Relaxed structures: Pm-3m PrCd(100) on I4/mmm Cs2HgO2(001)

5 cells of PrCd(100) on 4 of Cs2HgO2(001), with [02-1] along [010]; the film is strained by +1.2% and +1.2% in the plane and −2.5% along its normal. The learned potential PET-MAD placed the film on the substrate, for up to three pairs of terminations. DFT then relaxed up to 6 Å on each side of the interface, with the rest of the substrate held and the rest of the film rigid, and the same atoms of each slab alone.

The interface (15 Cd, 24 Cs, 12 Hg, 24 O and 15 Pr atoms), relaxed in r2SCAN+rVV10:
90
Lattice="8.7154 0 0 0 8.7154 0 0 0 46.08" pbc="T T F"
Cs 2.184 2.185 7.037
Cs 6.542 2.185 7.037
Cs 2.184 6.543 7.037
Cs 6.542 6.543 7.037
O 0.009 0.009 7.595
O 4.367 0.009 7.595
O 0.009 4.367 7.595
O 4.367 4.367 7.595
Hg 0.004 0.004 9.56
Hg 4.362 0.004 9.56
Hg 0.004 4.362 9.56
Hg 4.362 4.362 9.56
O 0 0 11.528
O 4.358 0 11.528
O 0 4.358 11.528
O 4.358 4.358 11.528
Cs 2.179 2.179 11.942
Cs 6.537 2.179 11.942
Cs 2.179 6.537 11.942
Cs 6.537 6.537 11.942
Cs 0 0 14.438
Cs 4.358 0 14.438
Cs 0 4.358 14.438
Cs 4.358 4.358 14.438
O 2.179 2.179 14.851
O 6.537 2.179 14.851
O 2.179 6.537 14.851
O 6.537 6.537 14.851
Hg 2.179 2.179 16.835
Hg 6.537 2.179 16.835
Hg 2.179 6.537 16.835
Hg 6.537 6.537 16.835
O 2.179 2.179 18.818
O 6.537 2.179 18.818
O 2.179 6.537 18.818
O 6.537 6.537 18.818
Cs 0 0 19.232
Cs 4.358 0 19.232
Cs 0 4.358 19.232
Cs 4.358 4.358 19.232
Cs 2.179 2.179 21.727
Cs 6.537 2.179 21.727
Cs 2.179 6.537 21.727
Cs 6.537 6.537 21.727
O 0.002 8.571 21.987
O 4.405 8.578 21.998
O 8.701 4.253 22.551
O 4.293 4.261 22.734
Hg 0.066 0.41 24.046
Hg 4.199 0.467 24.038
Hg 0.076 4.308 24.481
Hg 4.344 4.232 24.667
Cs 6.393 6.857 25.896
Cs 2.081 6.91 26.051
Cs 6.567 2.08 26.398
O 0.157 4.449 26.507
Cs 2.163 2.156 26.572
O 4.482 4.324 26.716
O 8.393 7.226 27.973
O 5.363 8.533 28.091
Pr 0.085 5.202 28.666
Pr 4.697 4.239 28.977
Pr 7.288 8.653 29.256
Pr 3.714 7.98 29.429
Pr 1.591 2.268 30.037
Cd 7.314 3.176 30.949
Cd 2.543 5.2 31.185
Cd 5.973 6.446 31.238
Cd 4.533 1.715 31.256
Cd 0.936 8.299 31.587
Pr 6.951 0.578 33.136
Pr 8.575 5.701 33.06
Pr 1.677 2.438 33.151
Pr 3.537 7.63 33.191
Pr 5.108 4.096 33.266
Cd 4.294 1.469 35.03
Cd 7.78 3.212 35.03
Cd 2.551 4.955 35.03
Cd 6.037 6.698 35.03
Cd 0.808 8.441 35.03
Pr 6.907 0.587 36.997
Pr 1.678 2.33 36.997
Pr 5.164 4.073 36.997
Pr 8.65 5.816 36.997
Pr 3.421 7.559 36.997
Cd 4.295 1.459 38.823
Cd 7.782 3.202 38.823
Cd 2.552 4.945 38.823
Cd 6.038 6.688 38.823
Cd 0.809 8.431 38.823

The strained slab of Pm-3m PrCd(100) alone (15 Cd and 15 Pr atoms), relaxed in r2SCAN+rVV10:
30
Lattice="8.7154 0 0 0 8.7154 0 0 0 23.04" pbc="T T F"
Pr 6.885 0.673 7.015
Pr 1.656 2.424 7.016
Pr 5.145 4.162 7.012
Pr 8.628 5.905 7.019
Pr 3.394 7.653 7.014
Cd 4.272 1.549 8.726
Cd 7.754 3.285 8.727
Cd 2.536 5.036 8.727
Cd 6.006 6.776 8.725
Cd 0.785 8.526 8.73
Pr 6.884 0.674 10.629
Pr 1.657 2.422 10.628
Pr 5.143 4.162 10.629
Pr 8.627 5.906 10.623
Pr 3.397 7.651 10.629
Cd 4.269 1.55 12.484
Cd 7.755 3.293 12.484
Cd 2.526 5.036 12.484
Cd 6.012 6.779 12.484
Cd 0.783 8.522 12.484
Pr 6.882 0.668 14.451
Pr 1.653 2.411 14.451
Pr 5.139 4.154 14.451
Pr 8.625 5.897 14.451
Pr 3.396 7.64 14.451
Cd 4.27 1.54 16.277
Cd 7.756 3.283 16.277
Cd 2.527 5.026 16.277
Cd 6.013 6.769 16.277
Cd 0.784 8.512 16.277
